Relaxed structures from a DFT study of these cases, among others:
- an antiparallel bilayer of H-MoTe2 in AbA BaB stacking; sites lettered from the bottom, anions in capitals
- an antiparallel bilayer of H-MoTe2 in AbA CbC stacking; sites lettered from the bottom, anions in capitals
- an antiparallel bilayer of H-MoTe2 midway between AbA BaB and AbA CbC stacking; sites lettered from the bottom, anions in capitals
- an antiparallel bilayer of H-MoTe2 in AbA AcA stacking; sites lettered from the bottom, anions in capitals
- an antiparallel bilayer of H-MoTe2 sliding from AbA BaB to AbA CbC stacking; sites lettered from the bottom, anions in capitals
- an antiparallel bilayer of H-MoTe2 with its upper layer shifted 1/6 of the cell's long diagonal from AbA AcA stacking; sites lettered from the bottom, anions in capitals
- an antiparallel bilayer of H-MoTe2 with its upper layer shifted 5/12 of the cell's long diagonal from AbA AcA stacking; sites lettered from the bottom, anions in capitals
- an antiparallel bilayer of H-MoTe2 with its upper layer shifted 7/12 of the cell's long diagonal from AbA AcA stacking; sites lettered from the bottom, anions in capitals

They can include metastable forms, forms that only their symmetry keeps from distorting, and reference structures, such as a clean host or a free molecule. Many lattices were held, and may come from another functional.

A free-standing sheet (2 Mo and 4 Te atoms), relaxed in r2SCAN+rVV10:
6
Lattice="3.0624 -1.7681 0 3.0624 1.7681 0 0 0 25" pbc="T T F"
Te 0 0 6.786
Mo 2.042 0 8.583
Te 0 0 10.383
Te 0 0 14.617
Mo 4.083 0 16.417
Te 0 0 18.214

A free-standing sheet (2 Mo and 4 Te atoms), relaxed in r2SCAN+rVV10 with the layers' lateral shift held:
6
Lattice="3.0624 -1.7681 0 3.0624 1.7681 0 0 0 25" pbc="T T F"
Te 0.004 0 6.929
Mo 2.042 0 8.726
Te 6.121 0 10.526
Te 1.025 0 14.474
Mo 5.104 0 16.274
Te 1.017 0 18.071

A free-standing sheet (2 Mo and 4 Te atoms), relaxed in r2SCAN+rVV10:
6
Lattice="3.0624 -1.7681 0 3.0624 1.7681 0 0 0 25" pbc="T T F"
Te 0 0 7.139
Mo 2.042 0 8.936
Te 0 0 10.736
Te 2.042 0 14.264
Mo 0 0 16.064
Te 2.042 0 17.861

A free-standing sheet (2 Mo and 4 Te atoms), relaxed in r2SCAN+rVV10 with the layers' lateral shift held:
6
Lattice="3.0624 -1.7681 0 3.0624 1.7681 0 0 0 25" pbc="T T F"
Te 6.122 0 7.096
Mo 2.042 0 8.893
Te 0.003 0 10.693
Te 2.549 0 14.307
Mo 0.51 0 16.107
Te 2.555 0 17.904

A free-standing sheet (2 Mo and 4 Te atoms), relaxed in r2SCAN+rVV10 with the layers' lateral shift held:
6
Lattice="3.0624 -1.7681 0 3.0624 1.7681 0 0 0 25" pbc="T T F"
Te 6.123 0 7.039
Mo 2.042 0 8.837
Te 0.001 0 10.636
Te 3.061 0 14.364
Mo 1.02 0 16.163
Te 3.064 0 17.961

A free-standing sheet (2 Mo and 4 Te atoms), relaxed in r2SCAN+rVV10 with the layers' lateral shift held:
6
Lattice="3.0624 -1.7681 0 3.0624 1.7681 0 0 0 25" pbc="T T F"
Te 0 0 7.031
Mo 2.042 0 8.829
Te -0.001 0 10.628
Te 3.573 0 14.372
Mo 1.531 0 16.171
Te 3.573 0 17.969

A free-standing sheet (2 Mo and 4 Te atoms), relaxed in r2SCAN+rVV10:
6
Lattice="3.0624 -1.7681 0 3.0624 1.7681 0 0 0 25" pbc="T T F"
Te 0 0 7.046
Mo 2.042 0 8.844
Te 0 0 10.643
Te 4.083 0 14.357
Mo 2.042 0 16.156
Te 4.083 0 17.954

A free-standing sheet (2 Mo and 4 Te atoms), relaxed in r2SCAN+rVV10 with the layers' lateral shift held:
6
Lattice="3.0624 -1.7681 0 3.0624 1.7681 0 0 0 25" pbc="T T F"
Te 6.122 0 6.902
Mo 2.041 0 8.7
Te 0.003 0 10.499
Te 5.101 0 14.501
Mo 3.063 0 16.3
Te 5.107 0 18.098

A free-standing sheet (2 Mo and 4 Te atoms), relaxed in rev-vdW-DF2:
6
Lattice="3.0509 -1.7614 0 3.0509 1.7614 0 0 0 25" pbc="T T F"
Te 0 0 6.8
Mo 2.034 0 8.615
Te 0 0 10.433
Te 0 0 14.567
Mo 4.068 0 16.385
Te 0 0 18.2

A free-standing sheet (2 Mo and 4 Te atoms), relaxed in rev-vdW-DF2 with the layers' lateral shift held:
6
Lattice="3.0509 -1.7614 0 3.0509 1.7614 0 0 0 25" pbc="T T F"
Te 0.004 0 6.939
Mo 2.034 0 8.755
Te 6.097 0 10.573
Te 1.021 0 14.427
Mo 5.085 0 16.245
Te 1.013 0 18.061

A free-standing sheet (2 Mo and 4 Te atoms), relaxed in rev-vdW-DF2:
6
Lattice="3.0509 -1.7614 0 3.0509 1.7614 0 0 0 25" pbc="T T F"
Te 0 0 7.165
Mo 2.034 0 8.979
Te 0 0 10.799
Te 2.034 0 14.201
Mo 0 0 16.021
Te 2.034 0 17.835

A free-standing sheet (2 Mo and 4 Te atoms), relaxed in rev-vdW-DF2 with the layers' lateral shift held:
6
Lattice="3.0509 -1.7614 0 3.0509 1.7614 0 0 0 25" pbc="T T F"
Te 6.098 0 7.119
Mo 2.034 0 8.934
Te 0.003 0 10.753
Te 2.539 0 14.247
Mo 0.508 0 16.066
Te 2.546 0 17.881

A free-standing sheet (2 Mo and 4 Te atoms), relaxed in rev-vdW-DF2 with the layers' lateral shift held:
6
Lattice="3.0509 -1.7614 0 3.0509 1.7614 0 0 0 25" pbc="T T F"
Te 6.1 0 7.055
Mo 2.034 0 8.871
Te 0.002 0 10.689
Te 3.049 0 14.311
Mo 1.016 0 16.129
Te 3.053 0 17.945

A free-standing sheet (2 Mo and 4 Te atoms), relaxed in rev-vdW-DF2 with the layers' lateral shift held:
6
Lattice="3.0509 -1.7614 0 3.0509 1.7614 0 0 0 25" pbc="T T F"
Te 0 0 7.048
Mo 2.034 0 8.864
Te 0 0 10.681
Te 3.56 0 14.319
Mo 1.525 0 16.136
Te 3.559 0 17.952

A free-standing sheet (2 Mo and 4 Te atoms), relaxed in rev-vdW-DF2:
6
Lattice="3.0509 -1.7614 0 3.0509 1.7614 0 0 0 25" pbc="T T F"
Te 0 0 7.068
Mo 2.034 0 8.884
Te 0 0 10.702
Te 4.068 0 14.298
Mo 2.034 0 16.116
Te 4.068 0 17.932

A free-standing sheet (2 Mo and 4 Te atoms), relaxed in rev-vdW-DF2 with the layers' lateral shift held:
6
Lattice="3.0509 -1.7614 0 3.0509 1.7614 0 0 0 25" pbc="T T F"
Te 6.099 0 6.912
Mo 2.034 0 8.727
Te 0.003 0 10.546
Te 5.082 0 14.454
Mo 3.051 0 16.273
Te 5.087 0 18.088

A free-standing sheet (2 Mo and 4 Te atoms), relaxed in optB86b-vdW:
6
Lattice="3.047 -1.7592 0 3.047 1.7592 0 0 0 25" pbc="T T F"
Te 0 0 6.797
Mo 2.031 0 8.613
Te 0 0 10.432
Te 0 0 14.568
Mo 4.063 0 16.387
Te 0 0 18.203

A free-standing sheet (2 Mo and 4 Te atoms), relaxed in optB86b-vdW with the layers' lateral shift held:
6
Lattice="3.047 -1.7592 0 3.047 1.7592 0 0 0 25" pbc="T T F"
Te 0.004 0 6.935
Mo 2.031 0 8.751
Te 6.09 0 10.571
Te 1.02 0 14.429
Mo 5.078 0 16.249
Te 1.011 0 18.065

A free-standing sheet (2 Mo and 4 Te atoms), relaxed in optB86b-vdW:
6
Lattice="3.047 -1.7592 0 3.047 1.7592 0 0 0 25" pbc="T T F"
Te 0 0 7.161
Mo 2.031 0 8.977
Te 0 0 10.798
Te 2.031 0 14.202
Mo 0 0 16.023
Te 2.031 0 17.839

A free-standing sheet (2 Mo and 4 Te atoms), relaxed in optB86b-vdW with the layers' lateral shift held:
6
Lattice="3.047 -1.7592 0 3.047 1.7592 0 0 0 25" pbc="T T F"
Te 6.091 0 7.115
Mo 2.032 0 8.931
Te 0.003 0 10.751
Te 2.536 0 14.249
Mo 0.507 0 16.069
Te 2.542 0 17.885

A free-standing sheet (2 Mo and 4 Te atoms), relaxed in optB86b-vdW with the layers' lateral shift held:
6
Lattice="3.047 -1.7592 0 3.047 1.7592 0 0 0 25" pbc="T T F"
Te 6.092 0 7.05
Mo 2.032 0 8.866
Te 0.001 0 10.685
Te 3.046 0 14.315
Mo 1.015 0 16.134
Te 3.049 0 17.95

A free-standing sheet (2 Mo and 4 Te atoms), relaxed in optB86b-vdW with the layers' lateral shift held:
6
Lattice="3.047 -1.7592 0 3.047 1.7592 0 0 0 25" pbc="T T F"
Te 0 0 7.043
Mo 2.032 0 8.859
Te 0 0 10.678
Te 3.555 0 14.322
Mo 1.523 0 16.141
Te 3.555 0 17.957

A free-standing sheet (2 Mo and 4 Te atoms), relaxed in optB86b-vdW:
6
Lattice="3.047 -1.7592 0 3.047 1.7592 0 0 0 25" pbc="T T F"
Te 0 0 7.062
Mo 2.031 0 8.879
Te 0 0 10.697
Te 4.063 0 14.303
Mo 2.031 0 16.121
Te 4.063 0 17.938

A free-standing sheet (2 Mo and 4 Te atoms), relaxed in optB86b-vdW with the layers' lateral shift held:
6
Lattice="3.047 -1.7592 0 3.047 1.7592 0 0 0 25" pbc="T T F"
Te 6.092 0 6.909
Mo 2.031 0 8.725
Te 0.003 0 10.544
Te 5.076 0 14.456
Mo 3.047 0 16.275
Te 5.081 0 18.091

A free-standing sheet (2 Mo and 4 Te atoms), relaxed in LDA:
6
Lattice="3.0005 -1.7324 0 3.0005 1.7324 0 0 0 25" pbc="T T F"
Te 0 0 6.822
Mo 2 0 8.622
Te 0 0 10.425
Te 0 0 14.575
Mo 4.001 0 16.378
Te 0 0 18.178

A free-standing sheet (2 Mo and 4 Te atoms), relaxed in LDA with the layers' lateral shift held:
6
Lattice="3.0005 -1.7324 0 3.0005 1.7324 0 0 0 25" pbc="T T F"
Te 0.004 0 6.987
Mo 2 0 8.787
Te 5.998 0 10.59
Te 1.003 0 14.41
Mo 5.001 0 16.213
Te 0.997 0 18.013

A free-standing sheet (2 Mo and 4 Te atoms), relaxed in LDA:
6
Lattice="3.0005 -1.7324 0 3.0005 1.7324 0 0 0 25" pbc="T T F"
Te 0 0 7.255
Mo 2 0 9.055
Te 0 0 10.86
Te 2 0 14.14
Mo 0 0 15.945
Te 2 0 17.745

A free-standing sheet (2 Mo and 4 Te atoms), relaxed in LDA with the layers' lateral shift held:
6
Lattice="3.0005 -1.7324 0 3.0005 1.7324 0 0 0 25" pbc="T T F"
Te 5.997 0 7.203
Mo 2.001 0 9.003
Te 0.003 0 10.807
Te 2.497 0 14.193
Mo 0.5 0 15.997
Te 2.504 0 17.797

A free-standing sheet (2 Mo and 4 Te atoms), relaxed in LDA with the layers' lateral shift held:
6
Lattice="3.0005 -1.7324 0 3.0005 1.7324 0 0 0 25" pbc="T T F"
Te 5.999 0 7.123
Mo 2.001 0 8.924
Te 0.002 0 10.727
Te 2.999 0 14.273
Mo 1 0 16.076
Te 3.003 0 17.877

A free-standing sheet (2 Mo and 4 Te atoms), relaxed in LDA with the layers' lateral shift held:
6
Lattice="3.0005 -1.7324 0 3.0005 1.7324 0 0 0 25" pbc="T T F"
Te 0 0 7.099
Mo 2.001 0 8.9
Te 0 0 10.703
Te 3.501 0 14.297
Mo 1.5 0 16.1
Te 3.501 0 17.901

A free-standing sheet (2 Mo and 4 Te atoms), relaxed in LDA:
6
Lattice="3.0005 -1.7324 0 3.0005 1.7324 0 0 0 25" pbc="T T F"
Te 0 0 7.121
Mo 2 0 8.923
Te 0 0 10.725
Te 4.001 0 14.275
Mo 2 0 16.077
Te 4.001 0 17.879

A free-standing sheet (2 Mo and 4 Te atoms), relaxed in LDA with the layers' lateral shift held:
6
Lattice="3.0005 -1.7324 0 3.0005 1.7324 0 0 0 25" pbc="T T F"
Te 6 0 6.943
Mo 2 0 8.743
Te 0.001 0 10.546
Te 4.999 0 14.454
Mo 3 0 16.257
Te 5.002 0 18.057

A free-standing sheet (2 Mo and 4 Te atoms), relaxed in r2SCAN+rVV10 with the layers' lateral shift held:
6
Lattice="3.0624 -1.7681 0 3.0624 1.7681 0 0 0 25" pbc="T T F"
Te 3.061 1.764 6.991
Mo 2.042 0 8.788
Te 3.063 -1.764 10.588
Te 3.062 0.438 14.412
Mo 1.021 0.442 16.212
Te 3.063 0.446 18.009
